Relaxed structures from a DFT study of S substituting for Si at the coincidence interface of tetragonal MoSi2(110) with N-terminated wurtzite AlN(000-1)

They can include metastable forms and reference structures, such as a clean host or a free molecule. Learned potentials proposed many of the starting structures, and made any amorphous part.

A periodic cell (Al36Mo27N36SSi53), relaxed in r2SCAN with the first 30 atoms held:
153
Lattice="9.0347 0 0 4.4959 7.8367 0 1.1527 0.6486 26.192" pbc="T T T"
N 10.333 1.207 21.511
N 4.281 1.218 21.628
N 7.326 1.229 21.636
N 5.795 3.817 21.647
N 8.833 3.816 21.558
N 11.825 3.796 21.621
N 13.349 6.432 21.631
N 7.306 6.453 21.562
N 10.301 6.428 21.676
Al 10.304 2.911 22.219
Al 7.253 8.177 22.232
Al 4.296 2.95 22.343
Al 7.338 2.995 22.297
Al 8.756 5.531 22.294
Al 5.85 5.563 22.297
Al 11.84 5.551 22.33
Al 10.307 8.196 22.339
Al 13.354 8.193 22.272
Si 12.154 7.495 24.739
Mo 9.971 0.997 24.803
Si 7.702 2.291 24.816
Si 9.954 3.616 24.793
Mo 7.682 4.904 24.838
Si 5.426 6.222 24.814
Si 9.951 6.218 24.806
Si 7.698 7.517 24.796
Si 3.211 2.314 24.908
Si 5.39 3.575 24.898
Mo 12.213 4.898 24.947
Mo 5.437 1.001 24.951
Si 7.661 4.913 0.843
Si 12.201 7.542 0.822
Si 0.891 0.992 0.878
Si 5.42 0.996 0.88
Mo 7.681 2.309 0.883
Si 5.429 3.62 0.88
Si 9.938 3.621 0.879
Si 3.147 4.918 0.877
Mo 5.413 6.227 0.882
Mo 9.934 6.23 0.91
Si 7.674 7.532 0.882
Mo 3.16 2.306 0.951
Mo 8.821 0.354 3.143
Si 2.049 1.665 3.15
Si 6.575 1.667 3.138
Si 8.8 2.961 3.137
Mo 6.558 4.276 3.149
Si 4.305 5.59 3.131
Si 8.82 5.587 3.133
Si 6.537 6.878 3.138
Si 11.053 6.881 3.129
Mo 4.307 0.357 3.166
Si 4.294 2.965 3.154
Mo 11.072 4.274 3.159
Si 0.91 1.007 5.394
Si 5.43 1.01 5.398
Mo 3.178 2.332 5.41
Mo 7.696 2.312 5.406
Si 5.454 3.636 5.411
Si 9.955 3.631 5.386
Si 3.164 4.931 5.377
Si 7.676 4.924 5.402
Mo 5.425 6.246 5.397
Mo 9.945 6.231 5.408
Si 7.697 7.555 5.414
Si 12.206 7.553 5.403
Mo 4.32 0.362 7.65
Si 2.066 1.672 7.642
Mo 6.573 4.284 7.648
Mo 11.075 4.298 7.646
Si 4.333 5.603 7.633
Mo 8.836 0.366 7.666
Si 6.586 1.672 7.71
Si 4.336 2.963 7.662
Si 8.808 2.978 7.658
Si 8.805 5.613 7.678
Si 6.553 6.891 7.666
Si 11.052 6.904 7.656
Si 3.282 4.822 9.742
Mo 3.247 2.323 9.826
Si 9.935 3.743 9.798
Si 1.006 0.995 9.891
Mo 7.761 2.363 9.91
Mo 5.413 6.215 9.88
Si 7.705 7.566 9.885
Si 12.165 7.564 9.884
Si 5.506 3.607 9.979
Mo 9.902 6.289 9.952
Si 7.66 4.993 10.052
Si 5.385 1.089 10.184
Mo 11.759 5.713 11.934
Mo 10.304 2.698 11.995
Mo 13.363 8.115 12.079
Si 3.766 3.381 12.179
Si 9.33 5.088 12.222
Si 10.755 8.028 12.221
Si 7.833 2.558 12.328
Si 5.185 5.651 12.256
S 2.271 0.496 12.426
N 4.234 2.932 13.914
N 8.781 5.505 13.937
N 7.28 2.896 13.993
N 5.752 5.5 13.952
N 10.241 8.144 13.971
N 11.767 5.533 14.147
N 7.194 8.146 14.136
N 10.296 2.889 14.172
N 13.282 8.125 14.218
Al 4.259 1.208 14.601
Al 5.756 3.761 14.594
Al 7.267 6.35 14.602
Al 7.268 1.147 14.706
Al 2.735 3.804 14.699
Al 8.799 3.778 14.687
Al 4.229 6.386 14.719
Al 10.271 6.399 14.666
Al 1.202 1.194 14.811
N 4.275 1.193 16.493
N 5.771 3.788 16.485
N 7.271 6.392 16.492
N 7.26 1.187 16.575
N 2.773 3.799 16.581
N 8.769 3.805 16.558
N 4.267 6.391 16.596
N 10.267 6.422 16.554
N 1.253 1.182 16.652
Al 4.273 2.925 17.195
Al 7.266 2.929 17.203
Al 10.295 2.942 17.207
Al 5.772 5.522 17.193
Al 8.775 5.545 17.2
Al 11.782 5.541 17.22
Al 7.279 8.139 17.173
Al 13.267 8.135 17.223
Al 10.256 8.153 17.221
N 7.297 8.154 19.042
N 4.289 2.933 19.076
N 7.281 2.938 19.08
N 10.307 2.949 19.068
N 5.784 5.535 19.074
N 8.796 5.555 19.07
N 11.794 5.552 19.109
N 10.282 8.159 19.105
N 13.28 8.151 19.09
Al 1.278 1.193 19.651
Al 4.282 1.199 19.745
Al 2.779 3.805 19.735
Al 8.8 3.811 19.7
Al 4.279 6.416 19.747
Al 7.289 6.424 19.703
Al 7.297 1.201 19.754
Al 5.783 3.805 19.753
Al 10.291 6.42 19.779

A periodic cell (Al36Mo27N36SSi53), relaxed in r2SCAN with the first 30 atoms held:
153
Lattice="9.0347 0 0 4.4959 7.8367 0 1.1527 0.6486 26.192" pbc="T T T"
N 10.333 1.207 21.511
N 4.281 1.218 21.628
N 7.326 1.229 21.636
N 5.795 3.817 21.647
N 8.833 3.816 21.558
N 11.825 3.796 21.621
N 13.349 6.432 21.631
N 7.306 6.453 21.562
N 10.301 6.428 21.676
Al 10.304 2.911 22.219
Al 7.253 8.177 22.232
Al 4.296 2.95 22.343
Al 7.338 2.995 22.297
Al 8.756 5.531 22.294
Al 5.85 5.563 22.297
Al 11.84 5.551 22.33
Al 10.307 8.196 22.339
Al 13.354 8.193 22.272
Si 12.154 7.495 24.739
Mo 9.971 0.997 24.803
Si 7.702 2.291 24.816
Si 9.954 3.616 24.793
Mo 7.682 4.904 24.838
Si 5.426 6.222 24.814
Si 9.951 6.218 24.806
Si 7.698 7.517 24.796
Si 3.211 2.314 24.908
Si 5.39 3.575 24.898
Mo 12.213 4.898 24.947
Mo 5.437 1.001 24.951
Si 7.644 4.9 0.843
Si 12.185 7.53 0.822
Si 0.876 0.98 0.877
Si 5.404 0.982 0.882
Mo 7.664 2.296 0.883
Si 5.413 3.608 0.881
Si 9.924 3.608 0.877
Si 3.132 4.906 0.878
Mo 5.396 6.214 0.883
Mo 9.917 6.216 0.91
Si 7.658 7.52 0.88
Mo 3.143 2.293 0.952
Mo 8.79 0.329 3.143
Si 6.541 1.641 3.135
Si 8.77 2.936 3.134
Mo 6.524 4.25 3.149
Si 4.275 5.566 3.133
Si 8.788 5.561 3.13
Si 6.504 6.853 3.141
Si 11.022 6.856 3.127
Mo 4.275 0.331 3.166
Si 2.019 1.639 3.151
Si 4.262 2.939 3.156
Mo 11.04 4.249 3.159
Si 0.868 0.97 5.403
Si 5.381 0.969 5.413
Mo 3.133 2.292 5.413
Mo 7.651 2.277 5.397
Si 5.404 3.601 5.406
Si 9.912 3.594 5.379
Si 3.12 4.893 5.385
Si 7.625 4.889 5.409
Mo 5.38 6.212 5.404
Mo 9.898 6.193 5.405
Si 7.648 7.513 5.4
Si 12.164 7.515 5.391
Si 8.744 2.923 7.636
Mo 6.507 4.241 7.646
Mo 11.037 4.225 7.645
Si 11.01 6.852 7.639
Mo 4.259 0.326 7.655
Mo 8.777 0.324 7.663
Si 2.022 1.621 7.657
Si 6.524 1.635 7.672
Si 4.273 2.912 7.683
Si 4.268 5.546 7.654
Si 8.744 5.561 7.66
Si 6.491 6.853 7.702
Si 9.793 3.708 9.75
Si 3.141 4.783 9.792
Mo 9.832 6.202 9.826
Si 0.904 0.966 9.883
Si 5.376 0.958 9.895
Mo 7.666 2.315 9.891
Mo 5.316 6.163 9.894
Si 12.07 7.529 9.886
Mo 3.173 2.23 9.956
Si 7.573 4.92 9.974
Si 5.422 3.533 10.066
Si 7.69 7.435 10.141
Mo 10.361 2.815 11.932
Mo 11.827 5.822 11.996
Mo 8.758 0.39 12.077
Si 2.33 0.491 12.186
Si 3.803 3.447 12.187
Si 9.368 5.154 12.21
Si 7.906 2.799 12.293
Si 5.269 5.931 12.299
S 10.816 8.014 12.446
N 2.857 0.369 13.933
N 4.321 3.008 13.903
N 8.876 5.58 13.946
N 7.355 2.997 13.991
N 5.826 5.607 13.96
N 10.38 2.969 14.148
N 5.901 0.364 14.163
N 8.871 0.383 14.216
N 11.848 5.601 14.166
Al 4.334 1.273 14.584
Al 5.83 3.858 14.585
Al 7.366 6.456 14.57
Al 1.348 1.247 14.708
Al 2.816 3.866 14.703
Al 8.886 3.85 14.69
Al 10.353 6.429 14.738
Al 4.299 6.48 14.738
Al 7.401 1.275 14.764
N 4.344 1.243 16.482
N 5.833 3.846 16.481
N 7.339 6.451 16.472
N 1.342 1.224 16.585
N 7.341 1.255 16.615
N 2.84 3.849 16.582
N 8.835 3.855 16.56
N 4.325 6.45 16.605
N 10.333 6.461 16.6
Al 4.338 2.971 17.191
Al 7.326 2.994 17.217
Al 10.36 2.975 17.186
Al 5.836 5.579 17.183
Al 8.828 5.591 17.209
Al 11.849 5.583 17.241
Al 7.347 8.189 17.164
Al 10.326 8.207 17.225
Al 13.354 8.197 17.215
N 7.333 8.182 19.036
N 4.325 2.959 19.074
N 7.315 2.972 19.088
N 10.342 2.97 19.055
N 5.82 5.564 19.067
N 8.827 5.581 19.077
N 11.832 5.577 19.122
N 10.319 8.188 19.108
N 13.325 8.182 19.085
Al 1.316 1.219 19.653
Al 4.316 1.224 19.745
Al 2.81 3.825 19.735
Al 8.836 3.835 19.7
Al 4.315 6.444 19.746
Al 7.32 6.45 19.703
Al 7.333 1.228 19.751
Al 5.814 3.833 19.753
Al 10.322 6.446 19.779

A periodic cell (Al36Mo27N36SSi53), relaxed in r2SCAN with the first 30 atoms held:
153
Lattice="9.0347 0 0 4.4959 7.8367 0 1.1527 0.6486 26.192" pbc="T T T"
N 10.333 1.207 21.511
N 4.281 1.218 21.628
N 7.326 1.229 21.636
N 5.795 3.817 21.647
N 8.833 3.816 21.558
N 11.825 3.796 21.621
N 13.349 6.432 21.631
N 7.306 6.453 21.562
N 10.301 6.428 21.676
Al 10.304 2.911 22.219
Al 7.253 8.177 22.232
Al 4.296 2.95 22.343
Al 7.338 2.995 22.297
Al 8.756 5.531 22.294
Al 5.85 5.563 22.297
Al 11.84 5.551 22.33
Al 10.307 8.196 22.339
Al 13.354 8.193 22.272
Si 12.154 7.495 24.739
Mo 9.971 0.997 24.803
Si 7.702 2.291 24.816
Si 9.954 3.616 24.793
Mo 7.682 4.904 24.838
Si 5.426 6.222 24.814
Si 9.951 6.218 24.806
Si 7.698 7.517 24.796
Si 3.211 2.314 24.908
Si 5.39 3.575 24.898
Mo 12.213 4.898 24.947
Mo 5.437 1.001 24.951
Si 7.645 4.9 0.845
Si 12.186 7.53 0.822
Si 0.876 0.979 0.88
Si 5.404 0.982 0.884
Mo 7.665 2.296 0.886
Si 5.414 3.608 0.882
Si 9.924 3.608 0.877
Si 3.132 4.906 0.88
Mo 5.396 6.213 0.886
Mo 9.917 6.216 0.913
Si 7.659 7.52 0.88
Mo 3.144 2.293 0.955
Mo 8.792 0.33 3.149
Si 6.545 1.642 3.138
Si 8.771 2.936 3.135
Si 4.275 5.565 3.136
Si 8.79 5.562 3.134
Si 6.506 6.853 3.144
Si 11.024 6.855 3.132
Mo 4.276 0.33 3.17
Si 2.022 1.64 3.155
Si 4.263 2.939 3.161
Mo 6.526 4.25 3.155
Mo 11.041 4.249 3.163
Si 0.869 0.971 5.402
Si 5.383 0.969 5.4
Mo 3.131 2.299 5.42
Mo 7.65 2.276 5.411
Si 5.403 3.597 5.421
Si 9.912 3.594 5.385
Si 3.119 4.891 5.389
Si 7.628 4.887 5.405
Mo 5.377 6.208 5.407
Mo 9.904 6.187 5.415
Si 7.653 7.515 5.421
Si 12.162 7.513 5.402
Mo 4.228 0.307 7.621
Si 4.263 5.541 7.642
Mo 8.783 0.33 7.68
Si 2.031 1.625 7.659
Si 6.521 1.625 7.659
Si 4.288 2.876 7.714
Si 8.743 2.922 7.664
Mo 6.511 4.232 7.664
Mo 11.035 4.226 7.665
Si 8.751 5.56 7.67
Si 6.489 6.847 7.667
Si 10.992 6.884 7.662
Si 9.775 3.752 9.777
Si 3.163 4.739 9.779
Mo 9.835 6.258 9.844
Si 0.929 1 9.876
Mo 7.644 2.309 9.922
Mo 5.338 6.161 9.876
Si 7.606 7.417 9.948
Si 12.163 7.447 9.87
Mo 3.284 2.153 10.048
Si 5.457 3.638 10.002
Si 7.595 4.927 10.056
S 5.434 0.921 10.56
Mo 10.348 2.828 11.939
Mo 8.853 0.359 12.047
Mo 11.856 5.749 11.958
Si 2.357 0.519 12.182
Si 3.804 3.442 12.226
Si 9.415 5.198 12.236
Si 7.901 2.667 12.337
Si 5.301 5.886 12.294
Si 10.928 7.982 12.4
N 2.865 0.369 13.931
N 4.316 3.005 13.925
N 5.857 0.387 14.047
N 7.357 2.982 14.009
N 5.84 5.587 13.962
N 8.871 5.576 13.955
N 10.375 2.966 14.146
N 8.883 0.359 14.216
N 11.852 5.596 14.169
Al 4.334 1.269 14.594
Al 5.833 3.845 14.6
Al 7.365 6.457 14.574
Al 1.348 1.24 14.703
Al 7.388 1.241 14.733
Al 8.883 3.846 14.691
Al 2.807 3.868 14.713
Al 4.309 6.461 14.734
Al 10.354 6.452 14.699
N 4.339 1.242 16.489
N 5.831 3.841 16.489
N 7.335 6.45 16.473
N 1.339 1.223 16.583
N 7.333 1.241 16.591
N 2.834 3.847 16.587
N 8.832 3.853 16.561
N 4.328 6.441 16.603
N 10.331 6.469 16.574
Al 4.333 2.97 17.195
Al 7.325 2.982 17.209
Al 10.355 2.972 17.188
Al 5.836 5.575 17.187
Al 8.831 5.593 17.199
Al 11.843 5.586 17.231
Al 7.343 8.188 17.166
Al 10.321 8.204 17.222
Al 13.349 8.191 17.204
N 7.331 8.18 19.038
N 4.323 2.959 19.077
N 7.314 2.966 19.083
N 10.34 2.968 19.056
N 5.819 5.562 19.071
N 8.828 5.581 19.07
N 11.829 5.577 19.116
N 10.318 8.187 19.106
N 13.322 8.181 19.078
Al 1.313 1.217 19.652
Al 4.314 1.223 19.744
Al 7.332 1.225 19.749
Al 2.808 3.826 19.734
Al 8.834 3.834 19.697
Al 4.312 6.443 19.743
Al 7.32 6.448 19.702
Al 5.814 3.83 19.752
Al 10.321 6.445 19.778

A periodic cell (Al36Mo27N36SSi53), relaxed in r2SCAN with the first 30 atoms held:
153
Lattice="9.0347 0 0 4.4959 7.8367 0 1.1527 0.6486 26.192" pbc="T T T"
N 10.333 1.207 21.511
N 4.281 1.218 21.628
N 7.326 1.229 21.636
N 5.795 3.817 21.647
N 8.833 3.816 21.558
N 11.825 3.796 21.621
N 13.349 6.432 21.631
N 7.306 6.453 21.562
N 10.301 6.428 21.676
Al 10.304 2.911 22.219
Al 7.253 8.177 22.232
Al 4.296 2.95 22.343
Al 7.338 2.995 22.297
Al 8.756 5.531 22.294
Al 5.85 5.563 22.297
Al 11.84 5.551 22.33
Al 10.307 8.196 22.339
Al 13.354 8.193 22.272
Si 12.154 7.495 24.739
Mo 9.971 0.997 24.803
Si 7.702 2.291 24.816
Si 9.954 3.616 24.793
Mo 7.682 4.904 24.838
Si 5.426 6.222 24.814
Si 9.951 6.218 24.806
Si 7.698 7.517 24.796
Si 3.211 2.314 24.908
Si 5.39 3.575 24.898
Mo 12.213 4.898 24.947
Mo 5.437 1.001 24.951
Si 7.659 4.91 0.844
Si 12.199 7.541 0.824
Si 0.89 0.99 0.879
Si 5.418 0.993 0.881
Mo 7.68 2.307 0.887
Si 5.428 3.618 0.884
Si 9.937 3.619 0.88
Si 3.145 4.915 0.877
Mo 5.411 6.224 0.885
Mo 9.932 6.228 0.914
Si 7.673 7.53 0.884
Mo 3.159 2.303 0.954
Mo 8.817 0.348 3.15
Si 6.571 1.663 3.141
Si 8.797 2.957 3.14
Si 4.302 5.585 3.131
Si 8.818 5.582 3.137
Si 6.533 6.873 3.142
Si 11.049 6.876 3.133
Mo 4.304 0.353 3.171
Si 2.047 1.66 3.155
Si 4.291 2.959 3.158
Mo 6.554 4.272 3.156
Mo 11.069 4.269 3.163
Si 0.909 1.003 5.403
Si 5.423 1.002 5.423
Mo 3.171 2.331 5.421
Mo 7.697 2.309 5.409
Si 5.449 3.631 5.408
Si 9.954 3.627 5.389
Si 3.161 4.925 5.384
Si 7.674 4.921 5.421
Mo 5.424 6.241 5.411
Mo 9.944 6.218 5.417
Si 7.694 7.548 5.401
Si 12.203 7.545 5.401
Mo 4.35 0.373 7.625
Si 8.809 2.973 7.646
Si 6.553 6.892 7.648
Mo 8.829 0.352 7.681
Si 2.08 1.634 7.663
Si 6.585 1.672 7.677
Si 4.328 2.956 7.677
Mo 6.567 4.286 7.665
Mo 11.074 4.288 7.667
Si 4.332 5.592 7.66
Si 8.789 5.64 7.71
Si 11.043 6.892 7.657
Mo 3.232 2.253 9.848
Si 9.903 3.782 9.78
Si 3.296 4.769 9.769
Si 9.941 1.07 9.873
Mo 7.737 2.357 9.891
Mo 5.432 6.208 9.906
Si 12.144 7.519 9.875
Si 5.473 1.1 9.974
Si 7.618 4.877 9.989
Mo 9.793 6.355 10.04
Si 5.476 3.589 10.114
S 7.651 7.577 10.508
Mo 10.292 2.775 11.95
Mo 11.791 5.704 11.938
Mo 8.774 0.316 12.046
Si 3.747 3.351 12.201
Si 10.73 7.994 12.205
Si 7.817 2.608 12.322
Si 9.349 5.093 12.259
Si 5.21 5.819 12.306
Si 2.169 0.502 12.351
N 4.242 2.944 13.927
N 7.274 2.925 13.992
N 5.757 5.53 13.978
N 8.796 5.511 13.953
N 7.247 8.129 14.003
N 10.239 8.147 13.961
N 11.781 5.544 14.146
N 10.307 2.904 14.167
N 13.273 8.15 14.217
Al 4.256 1.207 14.585
Al 5.754 3.786 14.599
Al 7.287 6.375 14.604
Al 7.263 1.169 14.691
Al 2.742 3.816 14.705
Al 8.807 3.779 14.692
Al 4.227 6.414 14.734
Al 10.285 6.41 14.673
Al 1.232 1.192 14.758
N 4.28 1.2 16.483
N 5.775 3.8 16.489
N 7.28 6.403 16.491
N 1.273 1.182 16.613
N 7.262 1.199 16.567
N 2.779 3.809 16.584
N 8.775 3.809 16.561
N 4.271 6.403 16.602
N 10.276 6.43 16.557
Al 4.279 2.931 17.192
Al 7.268 2.937 17.203
Al 10.303 2.94 17.194
Al 5.779 5.533 17.192
Al 11.788 5.549 17.227
Al 8.782 5.551 17.199
Al 7.288 8.147 17.171
Al 10.262 8.163 17.217
Al 13.277 8.152 17.207
N 7.3 8.159 19.04
N 4.292 2.937 19.074
N 7.284 2.943 19.079
N 10.311 2.949 19.06
N 5.787 5.541 19.074
N 8.8 5.558 19.07
N 11.798 5.556 19.113
N 10.286 8.164 19.103
N 13.286 8.159 19.08
Al 1.282 1.196 19.651
Al 4.286 1.203 19.744
Al 2.781 3.807 19.733
Al 8.805 3.813 19.697
Al 4.283 6.423 19.744
Al 7.293 6.428 19.702
Al 7.301 1.205 19.751
Al 5.786 3.809 19.752
Al 10.293 6.425 19.779

A periodic cell (Al36Mo27N36SSi53), relaxed in r2SCAN with the first 30 atoms held:
153
Lattice="9.0347 0 0 4.4959 7.8367 0 1.1527 0.6486 26.192" pbc="T T T"
N 10.333 1.207 21.511
N 4.281 1.218 21.628
N 7.326 1.229 21.636
N 5.795 3.817 21.647
N 8.833 3.816 21.558
N 11.825 3.796 21.621
N 13.349 6.432 21.631
N 7.306 6.453 21.562
N 10.301 6.428 21.676
Al 10.304 2.911 22.219
Al 7.253 8.177 22.232
Al 4.296 2.95 22.343
Al 7.338 2.995 22.297
Al 8.756 5.531 22.294
Al 5.85 5.563 22.297
Al 11.84 5.551 22.33
Al 10.307 8.196 22.339
Al 13.354 8.193 22.272
Si 12.154 7.495 24.739
Mo 9.971 0.997 24.803
Si 7.702 2.291 24.816
Si 9.954 3.616 24.793
Mo 7.682 4.904 24.838
Si 5.426 6.222 24.814
Si 9.951 6.218 24.806
Si 7.698 7.517 24.796
Si 3.211 2.314 24.908
Si 5.39 3.575 24.898
Mo 12.213 4.898 24.947
Mo 5.437 1.001 24.951
Si 7.651 4.902 0.846
Si 12.193 7.532 0.823
Si 0.883 0.981 0.881
Si 5.41 0.984 0.884
Mo 7.672 2.298 0.892
Si 5.421 3.61 0.883
Si 9.931 3.611 0.879
Si 3.138 4.907 0.881
Mo 5.404 6.216 0.891
Mo 9.924 6.219 0.92
Si 7.666 7.522 0.883
Mo 3.151 2.295 0.959
Si 6.556 1.646 3.137
Si 8.783 2.94 3.142
Si 4.291 5.571 3.139
Si 8.804 5.567 3.136
Si 6.521 6.858 3.148
Si 11.037 6.86 3.133
Mo 4.29 0.336 3.184
Mo 8.806 0.333 3.156
Si 2.036 1.645 3.159
Si 4.278 2.944 3.164
Mo 6.539 4.256 3.163
Mo 11.056 4.254 3.176
Si 0.888 0.976 5.405
Si 5.403 0.977 5.417
Mo 3.151 2.309 5.439
Mo 7.666 2.28 5.409
Si 5.43 3.604 5.435
Si 9.937 3.603 5.391
Si 3.142 4.901 5.386
Si 7.648 4.895 5.404
Mo 5.401 6.218 5.424
Mo 9.926 6.193 5.433
Si 7.676 7.524 5.435
Si 12.181 7.523 5.403
Si 8.751 2.938 7.595
Si 4.299 5.562 7.648
Mo 4.283 0.331 7.686
Mo 8.802 0.338 7.674
Si 2.049 1.625 7.662
Si 6.552 1.63 7.719
Si 4.299 2.905 7.699
Mo 6.538 4.239 7.664
Mo 11.028 4.212 7.737
Si 8.756 5.588 7.668
Si 6.524 6.854 7.705
Si 11.03 6.872 7.667
S 9.785 3.769 9.806
Si 3.303 4.778 9.78
Mo 9.914 6.2 9.844
Si 0.959 0.919 9.876
Mo 7.749 2.372 9.897
Si 5.503 3.55 9.949
Mo 5.376 6.177 9.898
Si 12.107 7.559 9.889
Mo 3.24 2.229 9.979
Si 7.714 7.461 9.994
Si 5.422 1.02 10.28
Si 7.572 4.981 10.356
Mo 10.276 2.853 11.911
Mo 11.809 5.756 11.936
Mo 8.842 0.336 12.046
Si 2.352 0.54 12.171
Si 3.73 3.412 12.208
Si 7.837 2.595 12.339
Si 9.28 5.176 12.261
Si 5.257 5.839 12.297
Si 10.802 8.069 12.306
N 2.834 0.36 13.922
N 4.271 2.994 13.912
N 5.82 0.361 14.032
N 7.312 2.956 14
N 5.798 5.568 13.966
N 8.825 5.56 13.976
N 10.334 2.951 14.118
N 11.805 5.588 14.141
N 13.349 8.178 14.209
Al 4.308 1.256 14.584
Al 5.791 3.824 14.595
Al 7.319 6.449 14.576
Al 1.314 1.228 14.694
Al 7.345 1.205 14.721
Al 8.841 3.82 14.689
Al 2.765 3.858 14.697
Al 4.264 6.445 14.727
Al 10.318 6.448 14.696
N 4.314 1.233 16.483
N 5.804 3.829 16.485
N 7.306 6.442 16.472
N 1.314 1.214 16.574
N 7.307 1.228 16.584
N 2.804 3.838 16.574
N 8.805 3.838 16.557
N 4.298 6.428 16.596
N 10.304 6.457 16.572
Al 4.305 2.961 17.189
Al 7.298 2.967 17.205
Al 10.33 2.962 17.186
Al 5.809 5.564 17.183
Al 8.804 5.581 17.195
Al 11.816 5.575 17.229
Al 7.318 8.181 17.163
Al 10.296 8.194 17.219
Al 13.325 8.18 17.198
N 7.316 8.176 19.035
N 4.307 2.954 19.072
N 7.3 2.96 19.08
N 10.326 2.963 19.053
N 5.804 5.557 19.068
N 8.813 5.574 19.067
N 11.814 5.571 19.114
N 10.303 8.181 19.104
N 13.309 8.175 19.074
Al 1.3 1.211 19.652
Al 4.301 1.218 19.743
Al 7.32 1.219 19.748
Al 2.795 3.82 19.733
Al 8.82 3.828 19.695
Al 4.299 6.438 19.742
Al 7.307 6.443 19.7
Al 5.8 3.825 19.75
Al 10.307 6.439 19.777

A periodic cell (Al36Mo27N36SSi53), relaxed in r2SCAN with the first 30 atoms held:
153
Lattice="9.0347 0 0 4.4959 7.8367 0 1.1527 0.6486 26.192" pbc="T T T"
N 10.333 1.207 21.511
N 4.281 1.218 21.628
N 7.326 1.229 21.636
N 5.795 3.817 21.647
N 8.833 3.816 21.558
N 11.825 3.796 21.621
N 13.349 6.432 21.631
N 7.306 6.453 21.562
N 10.301 6.428 21.676
Al 10.304 2.911 22.219
Al 7.253 8.177 22.232
Al 4.296 2.95 22.343
Al 7.338 2.995 22.297
Al 8.756 5.531 22.294
Al 5.85 5.563 22.297
Al 11.84 5.551 22.33
Al 10.307 8.196 22.339
Al 13.354 8.193 22.272
Si 12.154 7.495 24.739
Mo 9.971 0.997 24.803
Si 7.702 2.291 24.816
Si 9.954 3.616 24.793
Mo 7.682 4.904 24.838
Si 5.426 6.222 24.814
Si 9.951 6.218 24.806
Si 7.698 7.517 24.796
Si 3.211 2.314 24.908
Si 5.39 3.575 24.898
Mo 12.213 4.898 24.947
Mo 5.437 1.001 24.951
Si 7.654 4.906 0.841
Si 12.196 7.537 0.821
Si 0.885 0.986 0.876
Si 5.413 0.99 0.88
Mo 7.675 2.303 0.885
Si 5.424 3.615 0.88
Si 9.933 3.615 0.877
Si 3.142 4.912 0.876
Mo 5.407 6.221 0.884
Mo 9.928 6.224 0.912
Si 7.669 7.527 0.881
Mo 3.154 2.3 0.954
Mo 8.81 0.343 3.145
Si 6.56 1.654 3.138
Si 8.787 2.949 3.133
Si 4.295 5.58 3.131
Si 8.808 5.576 3.13
Si 6.526 6.867 3.138
Si 11.043 6.87 3.124
Mo 4.295 0.345 3.171
Si 2.04 1.653 3.153
Si 4.281 2.951 3.153
Mo 6.544 4.264 3.151
Mo 11.06 4.262 3.162
Si 0.897 0.99 5.397
Si 5.409 0.989 5.422
Mo 3.164 2.311 5.424
Mo 7.677 2.293 5.404
Si 5.43 3.616 5.395
Si 9.943 3.613 5.376
Si 3.15 4.912 5.38
Si 7.654 4.908 5.405
Mo 5.409 6.233 5.404
Mo 9.931 6.217 5.406
Si 7.683 7.539 5.415
Si 12.192 7.538 5.39
Si 8.783 2.949 7.625
Mo 6.555 4.268 7.629
Mo 11.068 4.26 7.648
Si 4.317 5.574 7.631
Si 8.799 5.598 7.632
Si 11.047 6.879 7.644
Mo 4.293 0.351 7.698
Mo 8.815 0.355 7.666
Si 2.057 1.655 7.663
Si 6.553 1.662 7.698
Si 4.315 2.936 7.709
Si 6.529 6.885 7.684
Si 9.856 3.713 9.741
Si 3.27 4.793 9.734
Si 7.603 4.941 9.814
Si 0.958 0.964 9.876
Mo 3.178 2.281 9.943
Mo 7.713 2.362 9.897
Mo 5.382 6.181 9.876
Mo 9.941 6.249 9.871
Si 12.143 7.547 9.859
Si 5.406 1.048 10.088
Si 7.699 7.464 10.111
Si 5.487 3.588 10.266
Mo 10.231 2.726 11.899
Mo 11.807 5.793 11.921
S 9.533 5.079 11.956
Mo 13.345 8.112 12.042
Si 2.363 0.417 12.212
Si 3.894 3.433 12.221
Si 7.707 2.467 12.331
Si 5.283 5.717 12.278
Si 10.778 8.126 12.26
N 4.257 2.976 13.942
N 7.304 2.914 13.992
N 5.786 5.534 13.97
N 7.301 8.168 13.954
N 10.298 8.182 13.993
N 10.307 2.93 14.087
N 11.792 5.577 14.113
N 8.8 5.547 14.226
N 13.328 8.148 14.199
Al 4.291 1.224 14.594
Al 5.795 3.798 14.617
Al 7.307 6.417 14.632
Al 1.288 1.215 14.699
Al 7.325 1.17 14.736
Al 2.733 3.846 14.688
Al 8.826 3.819 14.699
Al 4.254 6.413 14.722
Al 10.289 6.422 14.704
N 4.303 1.213 16.489
N 5.798 3.811 16.499
N 7.265 6.439 16.53
N 1.299 1.201 16.577
N 7.293 1.207 16.589
N 2.787 3.823 16.568
N 8.793 3.794 16.584
N 4.286 6.408 16.594
N 10.316 6.455 16.595
Al 4.291 2.946 17.185
Al 7.291 2.946 17.219
Al 10.317 2.945 17.196
Al 5.791 5.547 17.205
Al 8.794 5.564 17.158
Al 11.806 5.561 17.235
Al 7.301 8.171 17.178
Al 10.286 8.177 17.233
Al 13.314 8.159 17.199
N 7.309 8.173 19.048
N 4.3 2.946 19.071
N 7.291 2.948 19.093
N 10.324 2.953 19.063
N 5.793 5.546 19.085
N 8.808 5.566 19.057
N 11.811 5.56 19.121
N 10.296 8.175 19.117
N 13.302 8.165 19.077
Al 1.292 1.204 19.653
Al 4.295 1.213 19.744
Al 2.79 3.812 19.733
Al 8.815 3.825 19.689
Al 4.292 6.429 19.745
Al 7.305 6.434 19.693
Al 7.314 1.21 19.751
Al 5.793 3.815 19.752
Al 10.298 6.428 19.77
